Relaxed crystal structures

Ti2ReRh (Fm-3m), relaxed in r2SCAN:
{"group": "Fm-3m", "cell": {"a": 6.182}, "sites": [["Ti", "8c", 0.25, 0.25, 0.25], ["Re", "4a", 0, 0, 0], ["Rh", "4b", 0.5, 0.5, 0.5]]}

Cu2TiAl (Fm-3m), relaxed in r2SCAN:
{"group": "Fm-3m", "cell": {"a": 5.98}, "sites": [["Cu", "8c", 0.25, 0.25, 0.25], ["Ti", "4a", 0, 0, 0], ["Al", "4b", 0.5, 0.5, 0.5]]}

Ni2TiAl (Fm-3m), relaxed in r2SCAN:
{"group": "Fm-3m", "cell": {"a": 5.847}, "sites": [["Ni", "8c", 0.25, 0.25, 0.25], ["Ti", "4a", 0, 0, 0], ["Al", "4b", 0.5, 0.5, 0.5]]}

TiNbTc2 (Fm-3m), relaxed in r2SCAN:
{"group": "Fm-3m", "cell": {"a": 6.268}, "sites": [["Ti", "4a", 0, 0, 0], ["Nb", "4b", 0.5, 0.5, 0.5], ["Tc", "8c", 0.25, 0.25, 0.25]]}

TiNbRe2 (Fm-3m), relaxed in r2SCAN:
{"group": "Fm-3m", "cell": {"a": 6.298}, "sites": [["Ti", "4a", 0, 0, 0], ["Nb", "4b", 0.5, 0.5, 0.5], ["Re", "8c", 0.25, 0.25, 0.25]]}

Ti2ReTc (Fm-3m), relaxed in r2SCAN:
{"group": "Fm-3m", "cell": {"a": 6.195}, "sites": [["Ti", "8c", 0.25, 0.25, 0.25], ["Re", "4a", 0, 0, 0], ["Tc", "4b", 0.5, 0.5, 0.5]]}

Ti2TcNi (Fm-3m), relaxed in r2SCAN:
{"group": "Fm-3m", "cell": {"a": 6.084}, "sites": [["Ti", "8c", 0.25, 0.25, 0.25], ["Tc", "4a", 0, 0, 0], ["Ni", "4b", 0.5, 0.5, 0.5]]}

Cu2TiIn (Fm-3m), relaxed in r2SCAN:
{"group": "Fm-3m", "cell": {"a": 6.198}, "sites": [["Cu", "8c", 0.25, 0.25, 0.25], ["Ti", "4a", 0, 0, 0], ["In", "4b", 0.5, 0.5, 0.5]]}

Au2TiAl (Fm-3m), relaxed in r2SCAN:
{"group": "Fm-3m", "cell": {"a": 6.412}, "sites": [["Au", "8c", 0.25, 0.25, 0.25], ["Ti", "4a", 0, 0, 0], ["Al", "4b", 0.5, 0.5, 0.5]]}

Ni2TiIn (Fm-3m), relaxed in r2SCAN:
{"group": "Fm-3m", "cell": {"a": 6.067}, "sites": [["Ni", "8c", 0.25, 0.25, 0.25], ["Ti", "4a", 0, 0, 0], ["In", "4b", 0.5, 0.5, 0.5]]}
